Relaxed point defects in CdLi4Ge2Te3Se4 (C2)

Each is one defect in a periodic cell, named by the atoms that it adds and removes. Nearby atoms may have rearranged, and its site needn't be the most stable one. Unless it was free, the lattice is the bulk crystal's, which may come from another functional.

One Se vacancy (Cd4Ge8Li16Se15Te12, charge +2), loosely relaxed in r2SCAN+rVV10:
55
Lattice="1.1941 6.1199 -9.2361 1.1941 -6.1199 -9.2361 -13.0904 0 0.022" pbc="T T T"
Li -1.967 0.058 -17.019
Ge -5.576 -0.098 -15.838
Se -7.483 -1.243 -15.165
Li -9.19 0.347 -14.382
Te -4.792 1.483 -13.856
Te -11.232 -1.506 -13.838
Li -6.809 -2.699 -13.261
Li -6.801 3.411 -13.231
Li -0.161 0.099 -12.95
Se -2.142 -1.267 -12.582
Se -8.622 1.838 -12.524
Ge -10.49 -3.094 -11.862
Ge -4.009 -0.068 -11.863
Ge -10.481 3.019 -11.831
Se 0.693 -4.398 -11.389
Se 0.591 1.865 -11.384
Se -5.9 -1.363 -11.33
Se -5.797 4.693 -11.311
Li -1.227 -2.877 -10.907
Li -7.803 0.178 -10.83
Li -1.336 3.373 -10.717
Te -3.191 -4.532 -9.99
Te -9.775 -1.5 -9.961
Te -3.161 1.46 -9.959
Te -9.687 4.611 -9.987
Cd -11.847 -5.982 -9.347
Cd -5.401 -2.927 -9.252
Cd -11.856 0.28 -9.321
Cd -5.338 3.098 -9.217
Te -7.491 -4.665 -8.528
Te -0.962 -1.505 -8.478
Te -7.533 1.508 -8.453
Te -0.931 4.784 -8.378
Li -9.262 -2.864 -7.625
Li -9.464 3.238 -7.612
Li -2.967 0.195 -7.527
Se -11.41 1.733 -7.151
Se -11.273 -4.437 -7.133
Se -4.865 -1.385 -7.136
Se -4.914 4.662 -7.095
Ge 0.467 -2.654 -6.788
Ge -6.748 -0.061 -6.559
Ge -0.175 3.069 -6.593
Se -2.101 1.921 -5.976
Se -8.652 -1.23 -5.878
Li -10.402 0.451 -5.232
Li -3.962 3.368 -5.2
Li -4.323 -2.527 -5.023
Te 0.572 -1.441 -4.567
Te -5.968 1.533 -4.592
Li -1.559 0.484 -4.062
Se -3.236 -1.19 -3.285
Se -9.795 1.848 -3.277
Ge -5.17 -0.042 -2.625
Li -8.913 0.135 -1.695

One Se vacancy (Cd4Ge8Li16Se15Te12, charge -2), loosely relaxed in r2SCAN+rVV10:
55
Lattice="1.1941 6.1199 -9.2361 1.1941 -6.1199 -9.2361 -13.0904 0 0.022" pbc="T T T"
Li -1.708 0.023 -16.281
Ge -5.482 -0.098 -15.902
Se -7.392 -1.225 -15.172
Li -9.248 0.408 -14.724
Te -11.196 -1.498 -13.874
Te -4.62 1.481 -13.943
Li -6.759 -2.734 -13.266
Se -2.129 -1.38 -12.674
Li -0.091 -0.013 -12.729
Se -8.716 1.783 -12.712
Ge -10.557 3.068 -12.012
Ge -10.505 -3.109 -11.871
Ge -3.954 -0.105 -11.918
Se 0.63 -4.329 -11.409
Se -5.753 -1.487 -11.264
Se 0.654 1.808 -11.264
Li -7.727 0.111 -11.121
Li -1.307 3.36 -10.838
Li -1.298 -2.81 -10.679
Te -9.672 -1.472 -10.064
Te -9.763 4.637 -10.106
Te -3.169 1.482 -10.034
Cd -5.41 3.154 -9.464
Cd 1.166 -5.972 -9.349
Te -2.796 -4.481 -9.121
Cd -11.773 0.206 -9.136
Cd -5.082 -2.94 -9.021
Te -7.607 1.535 -8.811
Te -7.366 -4.625 -8.583
Te -0.826 -1.395 -8.411
Te -0.988 4.634 -8.372
Li -9.402 -2.909 -7.753
Li -9.361 3.326 -7.738
Li -2.884 0.156 -7.599
Se -11.365 -4.379 -7.336
Se -4.867 4.623 -7.242
Se -11.245 1.802 -7.069
Se -4.888 -1.266 -6.992
Ge -6.822 0.126 -6.754
Ge -0.472 -3.456 -6.671
Ge -0.13 3.002 -6.588
Se -8.666 -1.211 -6.086
Se -2.017 1.815 -5.902
Li -4.057 3.211 -5.317
Li -10.476 0.27 -5.19
Te 0.567 -1.596 -4.778
Te -6.096 1.505 -4.713
Li -5.141 -1.621 -4.446
Li -8.112 -2.715 -4.127
Li -1.335 0.287 -4.042
Se -9.808 1.822 -3.313
Se -3.234 -0.935 -3.056
Se -6.911 -1.428 -2.294
Ge -5.096 0.437 -2.254
Li -8.863 0.067 -1.739

One Se vacancy (Cd4Ge8Li16Se15Te12, charge +1, atomic moments summing to 0.6 μB), relaxed in r2SCAN+rVV10:
55
Lattice="1.1941 6.1199 -9.2361 1.1941 -6.1199 -9.2361 -13.0904 0 0.022" pbc="T T T"
Li -1.905 0.108 -17
Ge -5.56 -0.079 -15.839
Se -7.434 -1.261 -15.143
Li -9.184 0.369 -14.488
Te -4.782 1.511 -13.856
Te -11.22 -1.514 -13.847
Li -6.805 -2.702 -13.219
Li -6.836 3.391 -13.217
Li -0.139 0.159 -13.006
Se -2.117 -1.231 -12.6
Se -8.666 1.819 -12.545
Ge -3.982 -0.035 -11.856
Ge -10.524 3.044 -11.876
Ge -10.51 -3.097 -11.849
Se 0.681 -4.397 -11.36
Se -5.877 -1.332 -11.319
Se 0.591 1.835 -11.35
Li -1.21 -2.821 -10.879
Li -7.804 0.205 -10.85
Li -1.299 3.391 -10.747
Te -3.178 -4.518 -10.009
Te -9.785 -1.461 -9.993
Te -3.159 1.525 -9.969
Te -9.708 4.583 -9.983
Cd -11.797 -5.943 -9.254
Cd 1.119 0.175 -9.294
Cd -5.372 -2.908 -9.235
Cd -5.363 3.139 -9.243
Te -7.504 -4.604 -8.494
Te -7.534 1.526 -8.459
Te -0.981 -1.601 -8.429
Te -0.925 4.762 -8.38
Li -9.329 -2.759 -7.639
Li -2.858 0.189 -7.583
Li -9.477 3.241 -7.608
Se -11.186 -4.383 -7.184
Se -4.818 -1.321 -7.154
Se -11.419 1.71 -7.158
Se -4.881 4.707 -7.125
Ge -0.018 -3.163 -6.595
Ge -6.714 -0.023 -6.569
Ge -0.177 3.049 -6.585
Se -8.592 -1.213 -5.867
Se -2.077 1.88 -5.927
Li -10.402 0.412 -5.243
Li -3.929 3.382 -5.225
Li -4.266 -2.527 -5.08
Te -12.474 -1.506 -4.614
Te -5.952 1.56 -4.594
Li -1.427 0.379 -4.048
Se -3.257 -1.184 -3.302
Se -9.817 1.838 -3.286
Ge -5.178 -0.023 -2.63
Se -7.034 -1.375 -2.088
Li -8.973 0.161 -1.645

One Te vacancy (Cd4Ge8Li16Se16Te11, charge +2), loosely relaxed in r2SCAN+rVV10:
55
Lattice="1.1941 6.1199 -9.2361 1.1941 -6.1199 -9.2361 -13.0904 0 0.022" pbc="T T T"
Li -1.755 0.145 -16.837
Se -3.65 -1.386 -16.368
Ge -5.534 -0.071 -15.836
Se -0.909 1.989 -15.253
Se -7.429 -1.237 -15.143
Li -9.21 0.319 -14.437
Te 1.759 -1.507 -13.879
Te -4.753 1.534 -13.883
Li -0.317 0.347 -13.283
Li -6.841 -2.732 -13.245
Li -6.748 3.394 -13.203
Se -2.11 -1.208 -12.597
Se -8.638 1.851 -12.557
Ge -10.573 -3.084 -11.879
Ge -4.028 -0.06 -11.916
Ge -10.454 3.104 -11.848
Se 0.67 1.838 -11.458
Se 0.63 -4.358 -11.262
Se -5.901 -1.369 -11.349
Li -1.401 -2.926 -11.019
Li -7.792 0.188 -10.849
Li -1.309 3.291 -10.849
Te -3.177 1.505 -10.041
Te -3.234 -4.566 -9.914
Te -9.75 -1.564 -9.948
Te -9.688 4.619 -9.931
Cd -11.392 0.56 -9.436
Cd -5.423 -2.914 -9.236
Cd -5.34 3.185 -9.246
Te -7.547 -4.607 -8.473
Te -7.503 1.516 -8.46
Te -1.001 4.599 -8.466
Li -3.096 0.326 -7.645
Li -9.436 3.214 -7.55
Li -9.351 -2.831 -7.512
Se -11.357 -4.373 -7.175
Se -4.808 -1.386 -7.129
Se -11.41 1.676 -7.104
Ge -6.676 -0.039 -6.566
Ge -0.208 3.015 -6.605
Ge 0.018 -3.392 -6.096
Se -8.547 -1.228 -5.853
Se -2.055 1.776 -5.922
Li -10.31 0.381 -5.273
Li -3.89 3.377 -5.242
Li -3.991 -2.617 -5.116
Te -12.436 -1.413 -4.595
Te -5.945 1.57 -4.598
Li -1.496 0.406 -3.94
Se -3.286 -1.169 -3.267
Se -9.9 1.832 -3.314
Ge -5.197 -0.004 -2.616
Se -7.063 -1.333 -2.075
Li -8.968 0.227 -1.642
Cd -0.041 0.038 -0.066

One Te vacancy (Cd4Ge8Li16Se16Te11, charge -2), loosely relaxed in r2SCAN+rVV10:
55
Lattice="1.1941 6.1199 -9.2361 1.1941 -6.1199 -9.2361 -13.0904 0 0.022" pbc="T T T"
Li -1.6 0.219 -16.808
Se -3.595 -1.332 -16.439
Ge -5.497 -0.062 -15.821
Se -0.851 1.902 -15.193
Se -7.354 -1.274 -15.096
Li -9.136 0.435 -14.462
Te 1.788 -1.502 -13.863
Te -4.753 1.533 -13.847
Li -0.376 0.447 -13.253
Li -6.797 -2.732 -13.151
Li -6.829 3.347 -13.219
Se -2.153 -1.258 -12.593
Se -8.662 1.891 -12.524
Ge -10.639 3.323 -12.23
Ge -10.548 -3.105 -11.875
Ge -4.015 -0.054 -11.868
Se 0.706 1.725 -11.423
Se 0.714 -4.488 -11.333
Se -5.908 -1.335 -11.246
Li -1.177 -2.848 -10.897
Li -7.9 0.226 -10.895
Li -1.197 3.183 -10.86
Te -3.124 -4.576 -10.001
Te -9.795 -1.532 -9.977
Te -3.255 1.581 -10.015
Te -9.717 4.512 -9.921
Cd 0.991 0.137 -9.376
Cd -5.447 3.211 -9.276
Cd -5.247 -2.911 -9.167
Cd -11.691 -5.994 -9.097
Te -0.99 -1.599 -8.535
Te -7.582 1.551 -8.455
Te -0.906 4.577 -8.489
Te -7.445 -4.546 -8.442
Li -2.803 0.184 -7.703
Li -9.498 -2.933 -7.616
Li -9.541 3.264 -7.555
Se -11.396 -4.398 -7.06
Se -4.793 -1.283 -7.1
Se -11.428 1.614 -7.122
Ge -6.74 -0.033 -6.592
Ge -0.161 3.006 -6.587
Ge -0.043 -2.806 -6.232
Se -8.609 -1.278 -5.91
Se -2.069 1.811 -5.92
Li -3.915 3.396 -5.294
Li -3.875 -2.768 -5.247
Li -10.42 0.336 -5.225
Te -5.954 1.557 -4.606
Li -1.512 0.368 -3.985
Se -3.3 -1.277 -3.315
Se -9.849 1.802 -3.306
Ge -5.169 -0.038 -2.625
Se -7.112 -1.292 -2.116
Li -9.102 0.179 -1.521

One Te vacancy (Cd4Ge8Li16Se16Te11, charge +1, atomic moments summing to 0.6 μB), relaxed in r2SCAN+rVV10:
55
Lattice="1.1941 6.1199 -9.2361 1.1941 -6.1199 -9.2361 -13.0904 0 0.022" pbc="T T T"
Li -1.725 0.109 -16.793
Se -3.647 -1.396 -16.348
Ge -5.53 -0.08 -15.803
Se -7.401 -1.272 -15.092
Ge 1.318 2.297 -14.972
Li -9.182 0.386 -14.578
Te 1.732 -1.464 -13.902
Te -4.779 1.526 -13.84
Li -0.501 0.481 -13.453
Li -6.823 -2.737 -13.176
Li -6.778 3.404 -13.199
Se -8.67 1.868 -12.582
Se -2.111 -1.202 -12.548
Ge -10.612 -3.055 -11.899
Ge -4.043 -0.064 -11.877
Ge -10.47 3.197 -11.909
Se 0.664 1.86 -11.535
Se 0.609 -4.357 -11.303
Se -5.903 -1.378 -11.272
Li -1.392 -2.918 -10.949
Li -7.819 0.206 -10.887
Li -1.307 3.276 -10.867
Te -9.782 -1.531 -9.965
Te -3.197 1.52 -10.013
Te -3.222 -4.608 -9.899
Te -9.709 4.593 -9.901
Cd -11.406 0.63 -9.491
Cd 1.172 -6.03 -9.275
Cd -5.358 3.211 -9.251
Cd -5.37 -2.937 -9.17
Te -7.492 1.517 -8.469
Te -0.993 4.579 -8.495
Te -7.518 -4.592 -8.436
Li -3.019 0.28 -7.635
Li -9.379 -2.807 -7.518
Li -9.427 3.208 -7.528
Se -11.304 -4.363 -7.283
Se -4.784 -1.378 -7.082
Se -11.407 1.667 -7.114
Ge -6.658 -0.025 -6.564
Ge -0.197 3.021 -6.61
Se -2.131 -4.023 -6.281
Se -8.536 -1.205 -5.856
Se -2.045 1.783 -5.917
Li -10.341 0.364 -5.242
Li -3.872 3.378 -5.214
Li -3.933 -2.709 -5.111
Te -12.425 -1.44 -4.677
Te -5.944 1.587 -4.59
Li -1.432 0.341 -3.973
Se -3.294 -1.182 -3.282
Se -9.922 1.861 -3.309
Ge -5.194 -0.002 -2.622
Se -7.086 -1.306 -2.073
Li -9.025 0.241 -1.602

One Te vacancy (Cd4Ge8Li16Se16Te11, charge -1, atomic moments summing to 0.7 μB), loosely relaxed in r2SCAN+rVV10:
55
Lattice="1.1941 6.1199 -9.2361 1.1941 -6.1199 -9.2361 -13.0904 0 0.022" pbc="T T T"
Li -1.623 0.236 -16.803
Se -3.573 -1.322 -16.41
Ge -5.493 -0.069 -15.831
Se -7.346 -1.329 -15.19
Se -0.819 1.832 -15.085
Li -9.131 0.3 -14.525
Te 1.787 -1.478 -13.866
Te -4.752 1.527 -13.847
Li -6.815 -2.711 -13.189
Li -0.386 0.299 -13.202
Li -6.831 3.37 -13.228
Se -8.691 1.831 -12.637
Se -2.164 -1.325 -12.501
Ge -10.712 3.083 -12.312
Ge -10.553 -3.052 -11.867
Ge -4.016 -0.066 -11.862
Se 0.65 1.643 -11.39
Se 0.662 -4.365 -11.307
Se -5.934 -1.322 -11.28
Li -7.878 0.251 -10.904
Li -1.222 3.198 -10.869
Li -1.196 -2.774 -10.679
Te -9.826 4.543 -10.186
Te -3.162 -4.567 -9.972
Te -9.755 -1.5 -9.973
Te -3.215 1.538 -9.994
Cd 1.095 0.127 -9.268
Cd -11.799 -5.988 -9.192
Cd -5.33 -2.906 -9.203
Cd -5.367 3.212 -9.245
Te -7.488 -4.587 -8.463
Te -7.539 1.556 -8.484
Te -0.945 4.605 -8.502
Te -0.873 -1.563 -8.249
Li -9.517 3.328 -7.756
Li -9.473 -2.905 -7.616
Li -2.826 0.182 -7.635
Se -11.337 -4.457 -7.09
Se -4.811 -1.308 -7.117
Se -11.379 1.74 -7.148
Ge -6.731 -0.026 -6.595
Ge -0.161 3.06 -6.598
Ge 0.026 -3.041 -6.125
Se -8.613 -1.25 -5.914
Se -2.06 1.861 -5.937
Li -10.321 0.477 -5.285
Li -3.906 3.414 -5.26
Li -3.866 -2.752 -5.237
Te -5.956 1.567 -4.608
Li -1.607 0.507 -3.932
Se -3.293 -1.246 -3.31
Se -9.862 1.849 -3.291
Ge -5.175 -0.027 -2.626
Se -7.09 -1.316 -2.098
Li -9.078 0.176 -1.589

One Li vacancy (Cd4Ge8Li15Se16Te12, charge -1), loosely relaxed in r2SCAN+rVV10:
55
Lattice="1.1941 6.1199 -9.2361 1.1941 -6.1199 -9.2361 -13.0904 0 0.022" pbc="T T T"
Li -1.674 0.204 -16.852
Se -3.615 -1.321 -16.401
Ge -5.532 -0.032 -15.847
Se -7.396 -1.245 -15.117
Se -0.844 1.816 -15.128
Li -9.21 0.416 -14.538
Te -11.258 -1.491 -13.831
Te -4.767 1.551 -13.849
Li -6.816 -2.723 -13.199
Li -0.257 0.33 -13.207
Se -2.131 -1.234 -12.547
Se -8.641 1.822 -12.522
Ge -4.023 -0.031 -11.875
Ge -10.499 -3.093 -11.848
Ge -10.522 3.019 -11.841
Se 0.673 -4.397 -11.348
Se -5.914 -1.325 -11.293
Se 0.716 1.664 -11.277
Li -1.214 3.252 -10.865
Li -1.266 -2.863 -10.838
Li -7.917 0.146 -10.795
Te -3.261 -4.558 -9.981
Te -3.199 1.566 -10.007
Te -9.739 4.624 -9.968
Te -9.701 -1.702 -9.853
Cd -5.357 3.241 -9.27
Cd -11.846 -5.885 -9.153
Cd -5.464 -2.938 -9.183
Cd -11.79 0.044 -9.176
Te -0.954 -1.513 -8.453
Te -7.483 1.575 -8.48
Te -0.906 4.616 -8.481
Te -7.653 -4.483 -8.322
Li -2.882 0.233 -7.623
Li -9.432 3.268 -7.599
Se -11.263 -4.246 -7.162
Se -4.802 -1.311 -7.149
Se -11.342 1.704 -7.107
Ge -0.133 -3.125 -6.588
Ge -6.738 -0.05 -6.6
Ge -0.128 3.032 -6.584
Se -8.617 -1.291 -6.125
Se -2.037 1.858 -5.912
Li -3.896 3.423 -5.257
Li -3.893 -2.713 -5.247
Li -10.378 0.266 -5.241
Te 0.586 -1.523 -4.596
Te -5.949 1.564 -4.629
Li -8.073 -2.666 -4.096
Li -1.466 0.35 -3.997
Se -3.319 -1.22 -3.308
Se -9.839 1.794 -3.33
Ge -5.217 -0.021 -2.649
Se -7.13 -1.309 -2.127
Li -8.986 0.306 -1.498

One Cd vacancy (Cd3Ge8Li16Se16Te12, charge -2), relaxed in r2SCAN+rVV10:
55
Lattice="1.1941 6.1199 -9.2361 1.1941 -6.1199 -9.2361 -13.0904 0 0.022" pbc="T T T"
Li -1.546 0.184 -16.869
Se -3.57 -1.276 -16.383
Ge -5.5 -0.016 -15.821
Se -7.385 -1.211 -15.139
Se -0.903 1.878 -15.136
Li -9.321 0.395 -14.696
Te -11.278 -1.536 -13.877
Te -4.731 1.572 -13.835
Li -0.25 0.315 -13.293
Li -6.802 -2.66 -13.198
Li -6.835 3.398 -13.198
Se -8.651 1.725 -12.703
Se -2.099 -1.243 -12.527
Ge -10.565 -3.118 -11.862
Ge -10.456 2.962 -11.861
Ge -3.962 -0.008 -11.839
Se 0.715 1.637 -11.372
Se -5.884 -1.281 -11.281
Se 0.843 -4.485 -11.137
Li -1.079 -2.908 -10.856
Li -1.1 3.314 -10.855
Li -7.834 0.274 -10.841
Te -3.175 -4.541 -10.004
Te -9.708 -1.507 -9.988
Te -3.153 1.651 -10.008
Te -9.805 4.538 -10.001
Cd -5.346 -2.915 -9.221
Cd -11.887 0.112 -9.208
Cd -5.353 3.258 -9.223
Te -0.994 -1.496 -8.459
Te -0.851 4.559 -8.463
Te -7.524 -4.541 -8.444
Te -7.557 1.651 -8.439
Li -9.612 -2.903 -7.591
Li -2.871 0.281 -7.611
Li -9.599 3.322 -7.596
Se -11.541 -4.468 -7.332
Se -4.819 -1.276 -7.166
Se -11.409 1.648 -7.073
Ge -0.139 -3.119 -6.591
Ge -6.745 -0.009 -6.609
Ge -0.234 2.981 -6.6
Se -8.608 -1.244 -5.916
Se -2.051 1.752 -5.767
Li -3.901 -2.66 -5.256
Li -10.459 0.309 -5.161
Li -3.872 3.404 -5.25
Te 0.575 -1.54 -4.568
Te -5.969 1.573 -4.615
Li -1.395 0.398 -3.782
Se -3.318 -1.212 -3.312
Se -9.806 1.879 -3.325
Ge -5.2 -0.016 -2.629
Se -7.128 -1.277 -2.065
Li -9.147 0.197 -1.595

One Cd vacancy (Cd3Ge8Li16Se16Te12, charge -1, atomic moments summing to 0.6 μB), relaxed in r2SCAN+rVV10:
55
Lattice="1.1941 6.1199 -9.2361 1.1941 -6.1199 -9.2361 -13.0904 0 0.022" pbc="T T T"
Li -1.423 0.124 -16.973
Se -3.528 -1.291 -16.395
Ge -5.449 -0.009 -15.821
Se -0.887 1.806 -15.195
Se -7.354 -1.179 -15.131
Li -9.183 0.522 -14.515
Te -11.166 -1.519 -13.898
Te -4.733 1.59 -13.826
Li -0.237 0.244 -13.367
Li -6.841 -2.687 -13.197
Li -6.821 3.445 -13.22
Se -2.097 -1.24 -12.516
Se -8.692 1.943 -12.461
Ge -10.582 -3.144 -11.878
Ge -3.966 -0.009 -11.858
Ge -10.674 3.009 -11.798
Se 0.604 1.555 -11.388
Se -5.875 -1.292 -11.304
Se 0.753 -4.465 -11.241
Li -7.848 0.223 -10.855
Li -1.229 3.245 -10.916
Li -1.131 -2.894 -10.84
Te -3.196 -4.549 -10.006
Te -9.729 -1.534 -10.01
Te -3.182 1.587 -9.968
Te -10.292 4.624 -9.815
Cd -5.346 -2.897 -9.219
Cd -11.89 0.076 -9.208
Cd -5.345 3.244 -9.223
Te -0.402 4.617 -8.651
Te -7.516 1.586 -8.484
Te -7.505 -4.548 -8.44
Te -0.97 -1.531 -8.437
Li -9.569 -2.889 -7.611
Li -2.849 0.231 -7.6
Li -9.47 3.253 -7.553
Se -11.45 -4.463 -7.219
Se -4.82 -1.282 -7.142
Se -11.295 1.567 -7.059
Ge -0.022 3.016 -6.659
Ge -0.122 -3.154 -6.579
Ge -6.735 -0.006 -6.59
Se -2.008 1.955 -5.995
Se -8.606 -1.239 -5.934
Li -3.862 -2.691 -5.257
Li -3.88 3.447 -5.233
Li -10.472 0.237 -5.085
Te 0.458 -1.531 -4.553
Te -5.971 1.594 -4.62
Li -1.52 0.528 -3.944
Se -3.35 -1.173 -3.325
Se -9.823 1.813 -3.267
Ge -5.252 -0.005 -2.628
Se -7.17 -1.294 -2.054
Li -9.269 0.135 -1.49

One Ge vacancy (Cd4Ge7Li16Se16Te12, charge -4), loosely relaxed in r2SCAN+rVV10:
55
Lattice="1.1941 6.1199 -9.2361 1.1941 -6.1199 -9.2361 -13.0904 0 0.022" pbc="T T T"
Li -1.707 -0.08 -16.728
Ge -5.505 -0.093 -15.721
Se -7.322 -1.369 -15.006
Li -9.09 0.36 -14.549
Te -11.276 -1.446 -13.861
Li -0.393 0.813 -13.786
Te -4.876 1.468 -13.682
Li -6.799 -2.753 -12.993
Se -2.005 -1.128 -12.538
Se -8.59 1.834 -12.544
Ge -10.512 3.183 -12.14
Ge -10.607 -3.1 -11.882
Ge -3.948 -0.091 -11.757
Se 0.738 1.739 -11.592
Se 0.617 -4.431 -11.346
Se -5.755 -1.468 -11.064
Li -1.171 3.217 -10.956
Li -7.801 0.107 -10.885
Li -1.167 -2.718 -10.637
Te -9.705 4.573 -10.054
Te -9.774 -1.557 -9.968
Te -3.215 1.642 -9.967
Te -3.034 -4.684 -9.776
Cd 0.991 0.239 -9.411
Cd -5.437 3.24 -9.318
Cd -11.731 -5.93 -9.138
Cd -5.093 -3.061 -8.815
Te -7.586 1.58 -8.532
Te -0.916 4.515 -8.547
Te -7.474 -4.514 -8.286
Te -0.803 -1.471 -8.316
Li -2.696 0.225 -7.646
Li -9.456 3.381 -7.64
Li -9.848 -2.948 -7.478
Se -11.288 1.769 -7.19
Se -4.876 4.636 -7.084
Se -11.534 -4.638 -7.005
Se -4.791 -1.15 -7.001
Ge -6.753 0.082 -6.578
Ge -0.093 3.031 -6.611
Se -2.616 -4.096 -6.484
Se -8.641 -1.141 -5.924
Se -1.975 1.847 -5.847
Li -4.101 -2.773 -5.191
Li -10.653 0.279 -5.229
Li -3.816 3.391 -5.135
Te 0.581 -1.731 -5.018
Te -5.95 1.633 -4.561
Li -1.201 0.172 -4.088
Li -8.082 -2.605 -3.966
Se -3.264 -1.243 -3.382
Se -9.909 1.798 -3.34
Ge -5.054 0.054 -2.594
Se -7.053 -1.206 -2.104
Li -9.034 0.299 -1.51

One Ge vacancy (Cd4Ge7Li16Se16Te12, charge -3, atomic moments summing to 0.6 μB), loosely relaxed in r2SCAN+rVV10:
55
Lattice="1.1941 6.1199 -9.2361 1.1941 -6.1199 -9.2361 -13.0904 0 0.022" pbc="T T T"
Li -1.666 0.11 -16.739
Ge -5.513 -0.1 -15.747
Se -7.335 -1.353 -15.001
Li 0.925 2.074 -14.722
Li -9.143 0.31 -14.407
Te 1.735 -1.551 -13.802
Te -4.821 1.491 -13.761
Li -6.88 3.416 -13.26
Li -6.792 -2.768 -13.022
Se -2.049 -1.098 -12.624
Se -8.596 1.842 -12.425
Ge -10.603 -3.155 -11.824
Ge -3.957 -0.09 -11.805
Ge -10.513 3.11 -11.84
Se 0.738 1.631 -11.554
Se 0.619 -4.446 -11.214
Se -5.812 -1.42 -11.131
Li -1.311 -2.793 -10.899
Li -1.155 3.174 -10.92
Li -7.835 0.109 -10.799
Te -3.113 -4.744 -9.977
Te -3.238 1.619 -9.976
Te -9.805 -1.582 -9.923
Te -9.746 4.58 -9.83
Cd 0.963 0.046 -9.346
Cd -5.437 3.233 -9.281
Cd -11.843 -5.93 -8.975
Cd -5.123 -3.022 -9.012
Te -1.188 -1.553 -8.536
Te -7.591 1.582 -8.485
Te -7.437 -4.565 -8.36
Te -0.962 4.493 -8.449
Li -2.893 0.24 -7.602
Li -9.615 -2.997 -7.512
Li -9.521 3.236 -7.497
Se -11.407 1.614 -7.16
Se -4.831 4.709 -7.114
Se -4.876 -1.244 -7.035
Se -11.393 -4.531 -6.92
Se -2.386 -3.773 -6.701
Ge -6.803 0.014 -6.59
Ge -0.153 2.951 -6.533
Se -8.683 -1.192 -5.919
Se -2.036 1.761 -5.796
Li -4.017 -2.783 -5.238
Li -10.576 0.291 -5.158
Li -3.857 3.378 -5.166
Te -12.455 -1.573 -4.579
Te -5.987 1.56 -4.589
Li -1.317 0.213 -3.907
Se -3.307 -1.309 -3.373
Se -9.881 1.789 -3.272
Ge -5.167 -0.081 -2.675
Se -7.134 -1.317 -2.139
Li -9.073 0.202 -1.51

One interstitial Se atom (Cd4Ge8Li16Se17Te12, charge -2), relaxed in r2SCAN+rVV10:
57
Lattice="1.1941 6.1199 -9.2361 1.1941 -6.1199 -9.2361 -13.0904 0 0.022" pbc="T T T"
Se 0.635 0.355 -16.674
Li -1.848 0.544 -16.473
Se -3.565 -1.307 -16.364
Ge -5.524 -0.077 -15.808
Se -7.446 -1.249 -15.162
Se -1.253 2.184 -14.591
Li -9.077 0.551 -14.437
Te 1.8 -1.494 -14.094
Te -4.897 1.496 -13.815
Li -0.322 0.233 -13.373
Li -6.929 -2.744 -13.236
Se -2.136 -1.309 -12.571
Se -8.59 1.987 -12.386
Ge -10.561 -3.06 -12.045
Li -1.285 2.811 -12.012
Ge -4.008 -0.084 -11.802
Ge -10.607 3.026 -11.773
Se 0.75 1.471 -11.364
Se -5.944 -1.437 -11.338
Se 0.705 -4.301 -11.227
Li -7.718 0.249 -10.856
Li -1.27 -2.815 -10.806
Te -9.703 -1.451 -10.19
Te -2.963 1.668 -10.023
Te -3.195 -4.537 -9.885
Te -9.943 4.596 -9.802
Cd -5.183 3.282 -9.291
Cd -5.333 -2.874 -9.214
Cd 1.144 -0.072 -9.185
Cd -11.496 -5.434 -8.946
Te -1.157 3.891 -8.81
Te -7.411 -4.634 -8.53
Te -7.419 1.689 -8.532
Te -0.991 -1.693 -8.328
Li -9.021 -2.577 -7.849
Li -2.754 0.259 -7.603
Li -9.509 3.161 -7.548
Se -4.801 -1.151 -7.224
Se -11.368 1.524 -7.098
Se -10.808 -3.885 -6.935
Ge -0.226 2.816 -6.681
Ge -6.651 0.169 -6.594
Ge -0.216 -3.494 -6.516
Se -8.499 -1.105 -5.987
Se -1.974 1.632 -5.688
Li -3.789 3.333 -5.283
Li -4.34 -2.451 -5.191
Li -10.524 0.169 -5.166
Te -5.969 1.731 -4.58
Te 0.507 -1.595 -4.519
Li -8.033 -2.625 -4.076
Li -1.386 0.252 -3.708
Se -3.474 -1.071 -3.338
Se -9.887 1.744 -3.346
Ge -5.29 0.129 -2.564
Se -7.132 -1.295 -2.112
Li -9.186 0.089 -1.589

One interstitial Se atom (Cd4Ge8Li16Se17Te12, charge -1, atomic moments summing to 0.6 μB), loosely relaxed in r2SCAN+rVV10:
57
Lattice="1.1941 6.1199 -9.2361 1.1941 -6.1199 -9.2361 -13.0904 0 0.022" pbc="T T T"
Se 0.659 0.011 -16.931
Li -1.783 0.533 -16.609
Se -3.537 -1.286 -16.382
Ge -5.479 -0.046 -15.797
Se -7.358 -1.253 -15.12
Se -1.215 2.039 -14.663
Li -9.071 0.454 -14.435
Te -11.258 -1.515 -14.131
Te -4.842 1.551 -13.806
Li -0.243 0.185 -13.338
Li -6.829 -2.702 -13.171
Se -2.126 -1.292 -12.556
Se -8.634 1.956 -12.443
Ge -10.518 -3.034 -12.071
Li -1.398 2.682 -12.051
Ge -4 -0.073 -11.874
Ge -10.613 3.025 -11.794
Se 0.727 -4.271 -11.301
Se -5.931 -1.308 -11.285
Se 0.72 1.508 -11.345
Li -1.245 -2.812 -10.8
Li -7.752 0.332 -10.814
Te -9.687 -1.454 -10.19
Te -3.163 1.638 -10.089
Te -3.223 -4.477 -9.924
Te -9.899 4.582 -9.833
Cd -5.328 3.3 -9.255
Cd -5.358 -2.833 -9.174
Cd 1.166 -0.073 -9.216
Cd -11.454 -5.43 -9.076
Te -1.014 3.914 -8.806
Te -7.447 -4.586 -8.469
Te -1.021 -1.601 -8.384
Te -7.5 1.679 -8.447
Li -9.167 -2.596 -7.798
Li -2.821 0.296 -7.674
Li -9.567 3.216 -7.493
Se -4.809 -1.141 -7.182
Se -11.328 1.453 -7.079
Se -10.899 -4.029 -6.931
Ge -6.692 0.131 -6.55
Ge -0.179 2.715 -6.636
Ge -0.212 -3.274 -6.443
Se -8.51 -1.172 -5.93
Se -2.027 1.63 -5.725
Li -3.808 3.366 -5.288
Li -4.17 -2.41 -5.178
Li -10.469 0.162 -5.122
Te -5.942 1.694 -4.559
Te 0.496 -1.507 -4.491
Li -8.029 -2.641 -3.995
Li -1.451 0.286 -3.737
Se -9.833 1.796 -3.363
Se -3.425 -1.115 -3.192
Ge -5.296 0.09 -2.542
Se -7.181 -1.255 -2.073
Li -9.183 0.179 -1.56
